Relaxed point defects in RbAlTe2 (C2/c)

Each is one defect in a periodic cell, named by the atoms that it adds and removes. Nearby atoms may have rearranged, and its site needn't be the most stable one. Unless it was free, the lattice is the bulk crystal's, which may come from another functional.

Al in place of one Te atom (Al17Rb16Te31, charge +3), loosely relaxed in r2SCAN+rVV10:
64
Lattice="0 -11.8649 0 -11.8651 0 0.0013 2.958 0 -16.7988" pbc="T T T"
Te 2.178 -10.223 -15.984
Te -3.824 -3.768 -15.649
Te -0.816 -0.804 -15.6
Rb -3.362 -9.892 -15.168
Rb 1.965 -3.327 -15.17
Rb -1.029 -6.467 -15.142
Rb -6.57 -0.941 -15.093
Al 0.705 -11.266 -14.013
Al -8.927 -8.973 -14.017
Al -2.317 -2.287 -14.045
Al -5.042 -5.037 -13.772
Al -6.883 -6.836 -13.687
Te 2.303 -6.602 -13.207
Te -6.577 -9.479 -13.053
Te -0.605 -3.681 -12.663
Te -3.722 -0.594 -12.654
Te -0.642 -9.496 -12.615
Te -3.604 -6.78 -12.469
Te -6.793 -3.628 -12.445
Te -9.52 -0.723 -12.445
Al -8.05 -10.923 -11.091
Al 0.945 -8.039 -11.15
Al -2.121 -5.089 -11.103
Al -5.106 -2.121 -11.076
Rb -0.838 -0.804 -10.227
Rb -3.62 -9.644 -10.137
Rb -9.676 -3.721 -10.13
Rb -6.227 -6.246 -9.909
Te -9.062 -9.028 -9.643
Te -0.429 -6.451 -9.624
Te -6.415 -0.391 -9.587
Te -3.54 -3.551 -9.519
Te 0.816 -2.126 -7.275
Te -2.255 -11.157 -7.202
Te -5.218 -8.22 -7.236
Te -8.136 -5.133 -7.208
Rb 0.603 -8.348 -6.616
Rb -5.266 -2.237 -6.559
Rb -8.293 -11.19 -6.497
Rb -2.303 -5.331 -6.499
Al -6.69 -6.709 -5.651
Al -3.77 -9.679 -5.617
Al -9.662 -3.662 -5.647
Al -0.74 -0.789 -5.642
Te -8.352 -8.179 -4.297
Te 0.714 -5.344 -4.342
Te -2.35 -2.326 -4.294
Te -5.31 -11.268 -4.242
Te -2.165 -8.231 -4.17
Te -5.226 -5.101 -4.222
Te -8.061 -2.241 -4.168
Te 0.652 -11.051 -4.134
Al -0.728 -3.77 -2.86
Al -6.76 -9.623 -2.837
Al -3.768 -6.714 -2.801
Al -9.688 -0.78 -2.767
Rb -2.427 -11.262 -2.111
Rb -8.221 -5.243 -1.989
Rb -11.172 -8.122 -1.878
Rb -5.193 -2.303 -1.876
Te -8.285 -11.035 -1.198
Te -5.343 -8.102 -1.22
Te -2.173 -5.285 -1.236
Te -11.084 -2.377 -1.213

Al in place of one Te atom (Al17Rb16Te31, charge -1), loosely relaxed in r2SCAN+rVV10:
64
Lattice="0 -11.8649 0 -11.8651 0 0.0013 2.958 0 -16.7988" pbc="T T T"
Te 1.661 -9.152 -15.828
Te -3.581 -3.907 -15.567
Te -1.109 -0.382 -15.641
Te -6.571 -6.801 -15.462
Rb -6.231 -1.289 -15.199
Rb 2.495 -4.031 -15.057
Rb -3.883 -9.579 -14.859
Rb -0.825 -6.604 -14.833
Al -8.4 -8.289 -14.15
Al -2.208 -2.16 -14.094
Al 0.754 -10.977 -14.008
Al -5.098 -5.266 -13.862
Al -9.267 -0.772 -13.258
Te -7.148 -10.294 -13.029
Te -0.486 -3.561 -12.706
Te -9.606 -6.608 -12.551
Te -3.747 -0.654 -12.626
Te -6.687 -3.769 -12.463
Te -0.928 -9.52 -12.434
Te -3.614 -6.756 -12.328
Al 0.759 -8.133 -11.053
Al -2.065 -4.994 -11.112
Al -5.144 -2.196 -11.061
Al -8.682 -11.494 -11.044
Rb -0.614 -0.623 -10.357
Rb -4.032 -9.872 -10.253
Rb -6.81 -6.944 -10.313
Rb -9.512 -3.52 -10.283
Te -0.444 -6.326 -9.528
Te -3.443 -3.453 -9.49
Te -6.638 -0.674 -9.514
Te -9.543 -9.522 -9.43
Te -5.072 -8.054 -7.259
Te 0.807 -2.18 -7.269
Te -2.178 -11.028 -7.242
Te -8.131 -5.145 -7.224
Rb 0.604 -8.187 -6.59
Rb -5.323 -2.335 -6.608
Rb -8.238 -11.231 -6.483
Rb -2.31 -5.293 -6.511
Al -6.651 -6.675 -5.668
Al -0.734 -0.744 -5.698
Al -3.705 -9.605 -5.619
Al -9.662 -3.694 -5.622
Te -8.277 -8.177 -4.3
Te -2.38 -2.231 -4.336
Te -5.204 -11.234 -4.236
Te 0.69 -11.012 -4.213
Te 0.725 -5.306 -4.193
Te -2.14 -8.198 -4.07
Te -5.241 -5.098 -4.149
Te -8.087 -2.29 -4.076
Al -6.681 -9.617 -2.809
Al -0.803 -3.678 -2.835
Al -9.729 -0.752 -2.764
Al -3.779 -6.704 -2.705
Rb -2.228 -11.247 -1.842
Rb -8.136 -5.335 -1.811
Rb -11.015 -8.226 -1.748
Rb -5.135 -2.236 -1.735
Te -8.231 -11.071 -1.234
Te -2.325 -5.092 -1.205
Te -11.321 -2.128 -1.191
Te -5.297 -8.148 -1.127

Al in place of one Te atom (Al17Rb16Te31, charge -3), relaxed in r2SCAN+rVV10:
64
Lattice="0 -11.8649 0 -11.8651 0 0.0013 2.958 0 -16.7988" pbc="T T T"
Al -6.774 -6.545 -15.939
Te 2.278 -9.754 -15.603
Te -3.585 -3.784 -15.6
Te -0.751 -0.722 -15.57
Rb -4.081 -9.27 -15.033
Rb -0.796 -6.604 -14.854
Rb 2.414 -3.902 -14.94
Rb -6.736 -0.665 -14.859
Al -8.008 -7.942 -14.265
Al -5.391 -5.342 -14.239
Al 0.762 -11.095 -14.008
Al -2.248 -2.245 -14.023
Te -3.734 -0.576 -12.652
Te -0.9 -9.611 -12.628
Te 2.164 -6.653 -12.56
Te -0.605 -3.676 -12.559
Te -6.677 -9.605 -12.538
Te -3.729 -6.659 -12.509
Te -6.683 -3.649 -12.542
Te 2.204 -0.867 -12.547
Al -8.204 -11.097 -11.111
Al 0.694 -8.184 -11.114
Al -2.228 -5.123 -11.103
Al -5.147 -2.162 -11.115
Rb -6.709 -6.65 -10.403
Rb -3.757 -9.609 -10.287
Rb -9.61 -3.734 -10.271
Rb -0.766 -0.704 -10.33
Te -9.808 -9.769 -9.473
Te -0.782 -6.671 -9.492
Te -3.558 -3.514 -9.474
Te -6.651 -0.671 -9.497
Te -5.276 -8.227 -7.298
Te 0.633 -2.303 -7.29
Te -2.332 -11.236 -7.212
Te -8.224 -5.275 -7.25
Rb 0.79 -8.103 -6.59
Rb -5.101 -2.137 -6.569
Rb -8.111 -11.036 -6.509
Rb -2.167 -5.11 -6.499
Al -3.765 -9.643 -5.665
Al -6.67 -6.706 -5.662
Al -9.682 -3.712 -5.686
Al -0.761 -0.803 -5.631
Te 0.712 -11.029 -4.255
Te -2.128 -8.17 -4.291
Te -5.19 -5.072 -4.277
Te -8.044 -2.211 -4.334
Te -8.252 -8.125 -4.163
Te -11.081 -5.318 -4.197
Te -5.174 -11.213 -4.134
Te -2.282 -2.214 -4.044
Al -3.709 -6.675 -2.817
Al -9.64 -0.764 -2.819
Al -6.658 -9.592 -2.711
Al -0.637 -3.744 -2.677
Rb -2.244 -11.052 -1.792
Rb -11.168 -8.197 -1.751
Rb -8.107 -5.119 -1.846
Rb -5.242 -2.205 -1.728
Te -8.161 -11.147 -1.226
Te -5.155 -8.11 -1.177
Te -2.159 -5.29 -1.203
Te -10.928 -2.326 -1.155

Al in place of one Te atom (Al17Rb16Te31, charge +2, atomic moments summing to 0.4 μB), relaxed in r2SCAN+rVV10:
64
Lattice="0 -11.8649 0 -11.8651 0 0.0013 2.958 0 -16.7988" pbc="T T T"
Te 2.337 -10.175 -15.866
Te -3.862 -3.796 -15.632
Te -0.816 -0.829 -15.632
Rb -3.35 -9.895 -15.16
Rb -0.993 -6.468 -15.112
Rb 1.987 -3.313 -15.147
Rb -6.6 -0.877 -15.039
Al 0.746 -11.268 -14.068
Al -2.326 -2.301 -14.071
Al -6.969 -6.963 -13.783
Al -5.127 -5.12 -13.79
Al -9.086 -9.197 -13.55
Te 2.318 -6.559 -13.212
Te -6.446 -9.46 -12.987
Te -0.658 -9.533 -12.654
Te -0.598 -3.666 -12.676
Te -3.702 -0.6 -12.663
Te -3.578 -6.766 -12.482
Te -6.796 -3.615 -12.455
Te -9.539 -0.746 -12.431
Al 0.983 -8.044 -11.264
Al -8.045 -10.866 -11.186
Al -2.115 -5.084 -11.12
Al -5.119 -2.115 -11.096
Rb -0.817 -0.775 -10.263
Rb -3.636 -9.64 -10.172
Rb -9.702 -3.778 -10.168
Rb -6.285 -6.316 -9.992
Te -0.446 -6.503 -9.669
Te -9.115 -9.062 -9.649
Te -6.447 -0.389 -9.616
Te -3.561 -3.562 -9.533
Te 0.77 -2.151 -7.276
Te -2.258 -11.156 -7.205
Te -5.242 -8.233 -7.245
Te -8.148 -5.143 -7.219
Rb 0.617 -8.314 -6.632
Rb -5.235 -2.204 -6.599
Rb -8.27 -11.164 -6.525
Rb -2.258 -5.258 -6.533
Al -6.698 -6.709 -5.663
Al -9.672 -3.666 -5.661
Al -3.771 -9.671 -5.626
Al -0.749 -0.777 -5.631
Te -8.35 -8.161 -4.273
Te 0.72 -5.339 -4.321
Te -5.227 -5.09 -4.25
Te -5.278 -11.256 -4.212
Te -2.165 -8.203 -4.2
Te -2.352 -2.273 -4.229
Te -8.061 -2.227 -4.206
Te 0.651 -11.045 -4.127
Al -6.752 -9.618 -2.827
Al -3.763 -6.69 -2.818
Al -0.717 -3.749 -2.843
Al -9.676 -0.778 -2.773
Rb -2.402 -11.159 -1.998
Rb -8.204 -5.211 -1.994
Rb -5.218 -2.31 -1.854
Rb -11.208 -8.119 -1.832
Te -8.263 -11.051 -1.201
Te -5.321 -8.088 -1.23
Te -2.189 -5.256 -1.24
Te -11.024 -2.401 -1.209

Al in place of one Te atom (Al17Rb16Te31, charge -2, atomic moments summing to 0.2 μB), loosely relaxed in r2SCAN+rVV10:
64
Lattice="0 -11.8649 0 -11.8651 0 0.0013 2.958 0 -16.7988" pbc="T T T"
Al -6.773 -6.555 -15.859
Te 2.272 -9.745 -15.599
Te -3.599 -3.763 -15.598
Te -0.719 -0.754 -15.571
Rb -4.019 -9.328 -15.001
Rb 2.353 -3.836 -14.962
Rb -0.796 -6.598 -14.871
Rb -6.742 -0.663 -14.872
Al -8.033 -8.007 -14.199
Al -5.33 -5.314 -14.186
Al 0.762 -11.103 -14.012
Al -2.237 -2.244 -14.021
Te -0.9 -9.605 -12.654
Te -3.73 -0.578 -12.662
Te 2.174 -6.629 -12.57
Te -0.598 -3.674 -12.56
Te -6.711 -3.648 -12.569
Te 2.208 -0.87 -12.561
Te -6.66 -9.619 -12.51
Te -3.709 -6.685 -12.508
Al 0.7 -8.183 -11.15
Al -5.155 -2.171 -11.154
Al -8.209 -11.115 -11.115
Al -2.216 -5.127 -11.117
Rb -6.7 -6.64 -10.385
Rb -3.731 -9.616 -10.256
Rb -0.766 -0.703 -10.326
Rb -9.609 -3.724 -10.245
Te -9.792 -9.744 -9.51
Te -0.761 -6.673 -9.527
Te -3.593 -3.544 -9.518
Te -6.66 -0.705 -9.53
Te -5.282 -8.22 -7.29
Te 0.643 -2.292 -7.286
Te -2.3 -11.209 -7.212
Te -8.201 -5.257 -7.237
Rb 0.792 -8.112 -6.594
Rb -5.114 -2.16 -6.578
Rb -8.111 -11.037 -6.516
Rb -2.175 -5.108 -6.507
Al -3.761 -9.639 -5.672
Al -9.683 -3.711 -5.684
Al -6.675 -6.71 -5.644
Al -0.752 -0.792 -5.628
Te -2.132 -8.163 -4.28
Te -8.052 -2.22 -4.306
Te -5.168 -11.222 -4.154
Te 0.722 -11.026 -4.229
Te -11.09 -5.309 -4.189
Te -5.19 -5.083 -4.248
Te -8.263 -8.128 -4.143
Te -2.311 -2.202 -4.078
Al -3.712 -6.686 -2.805
Al -9.638 -0.766 -2.813
Al -6.647 -9.607 -2.734
Al -0.669 -3.716 -2.718
Rb -2.25 -11.054 -1.802
Rb -11.196 -8.179 -1.76
Rb -8.124 -5.106 -1.847
Rb -5.243 -2.199 -1.74
Te -8.129 -11.169 -1.212
Te -5.127 -8.162 -1.155
Te -2.198 -5.24 -1.204
Te -11 -2.272 -1.153

Al in place of one Rb atom (Al17Rb15Te32, charge +2), loosely relaxed in r2SCAN+rVV10:
64
Lattice="0 -11.8649 0 -11.8651 0 0.0013 2.958 0 -16.7988" pbc="T T T"
Te -3.819 -3.742 -15.64
Te 2.181 -9.72 -15.474
Te -0.784 -0.825 -15.508
Te -6.844 -6.821 -15.423
Rb -3.697 -9.803 -14.995
Rb 2.245 -3.706 -15.037
Rb -6.721 -0.781 -14.917
Rb -0.478 -6.929 -14.82
Al -5.21 -5.285 -14.027
Al -2.307 -2.385 -13.987
Al 0.714 -11.231 -13.908
Al -8.234 -8.351 -13.777
Te -3.675 -6.936 -12.718
Te -0.645 -3.933 -12.664
Te -6.86 -3.842 -12.632
Te -3.843 -0.778 -12.596
Te 2.149 -0.982 -12.472
Te -0.902 -9.856 -12.383
Te -6.643 -9.83 -12.349
Te -9.633 -6.928 -12.072
Al -2.261 -5.362 -11.205
Al -5.259 -2.427 -11.153
Al -8.189 -11.392 -10.967
Al 0.589 -8.476 -10.812
Rb -1.05 -1.04 -10.391
Rb -3.849 -9.7 -10.179
Rb -6.428 -6.602 -10.249
Rb -9.671 -3.833 -10.238
Te -3.717 -3.88 -9.582
Te -6.788 -1.093 -9.465
Te -0.972 -6.89 -9.444
Te -9.577 -10.126 -8.993
Te 0.517 -2.189 -7.396
Te -2.295 -11.022 -7.332
Te -7.99 -5.031 -7.273
Te -5.052 -7.922 -7.206
Al -9.863 -0.009 -6.891
Rb 1.109 -7.624 -6.654
Rb -4.923 -2.017 -6.667
Rb -2.376 -5.226 -6.445
Al -9.546 -3.52 -5.837
Al -1.002 -0.675 -5.712
Al -3.647 -9.462 -5.636
Al -6.604 -6.569 -5.588
Te -8.149 -1.35 -5.189
Te 0.721 -10.774 -4.754
Te -5.042 -11.103 -4.196
Te -8.183 -8.129 -4.235
Te -2.009 -8.041 -4.163
Te -10.784 -4.997 -4.133
Te -5.256 -4.904 -4.075
Te -2.358 -2.149 -4.14
Al -9.604 -0.403 -3.106
Al -6.513 -9.5 -2.809
Al -3.657 -6.546 -2.758
Al -0.601 -3.525 -2.801
Rb -11.13 -8.074 -1.751
Rb -5.38 -2.033 -1.763
Rb -2.315 -10.988 -1.734
Rb -7.944 -5.58 -1.635
Te -8.121 -11.033 -1.366
Te -11.033 -1.808 -1.437
Te -2.019 -5.115 -1.241
Te -5.076 -8.063 -1.124

Al in place of one Rb atom (Al17Rb15Te32, charge +1, atomic moments summing to 0.4 μB), relaxed in r2SCAN+rVV10:
64
Lattice="0 -11.8649 0 -11.8651 0 0.0013 2.958 0 -16.7988" pbc="T T T"
Te -3.828 -3.653 -15.659
Te 2.178 -9.651 -15.642
Te -6.734 -6.707 -15.56
Te -0.827 -0.733 -15.583
Rb -3.747 -9.671 -14.972
Rb 2.254 -3.776 -14.984
Rb -0.679 -6.748 -14.908
Rb -6.69 -0.75 -14.878
Al 0.711 -11.127 -14.025
Al -8.225 -8.229 -13.976
Al -5.213 -5.188 -14.028
Al -2.32 -2.262 -14.015
Te -0.892 -9.665 -12.585
Te -3.717 -6.809 -12.641
Te -0.682 -3.756 -12.632
Te -6.821 -3.746 -12.581
Te 2.186 -0.892 -12.627
Te -6.636 -9.711 -12.541
Te 2.179 -6.666 -12.498
Te -3.787 -0.683 -12.545
Al -2.272 -5.221 -11.177
Al -8.25 -11.19 -11.113
Al 0.714 -8.295 -11.062
Al -5.269 -2.276 -11.097
Rb -0.792 -0.765 -10.353
Rb -6.659 -6.713 -10.293
Rb -9.668 -3.764 -10.268
Rb -3.771 -9.661 -10.228
Te -0.822 -6.732 -9.563
Te -3.747 -3.782 -9.545
Te -6.836 -0.85 -9.514
Te -9.75 -9.846 -9.438
Te -2.208 -11.058 -7.262
Te -5.005 -7.98 -7.237
Te -8.089 -5.156 -7.239
Te 0.823 -2.148 -7.237
Rb 0.944 -7.978 -6.67
Rb -5.113 -2.015 -6.673
Rb -2.3 -5.276 -6.506
Al -9.257 -0.299 -6.262
Al -0.86 -0.723 -5.681
Al -3.695 -9.566 -5.628
Al -6.598 -6.676 -5.635
Al -9.601 -3.795 -5.641
Te -10.98 -10.998 -4.468
Te -8.065 -2.023 -4.415
Te -5.137 -11.196 -4.204
Te -2.044 -8.155 -4.162
Te -8.228 -8.146 -4.246
Te -5.203 -5.022 -4.171
Te -2.334 -2.192 -4.196
Te -11.051 -5.26 -4.119
Al -6.597 -9.566 -2.816
Al -3.697 -6.659 -2.768
Al -0.701 -3.629 -2.754
Al -9.629 -0.67 -2.747
Rb -2.274 -11.082 -1.795
Rb -8.028 -5.362 -1.762
Rb -5.241 -2.155 -1.754
Rb -11.039 -8.218 -1.748
Te -8.155 -11.045 -1.238
Te -5.162 -8.128 -1.152
Te -2.216 -5.115 -1.218
Te -11.156 -2.059 -1.193
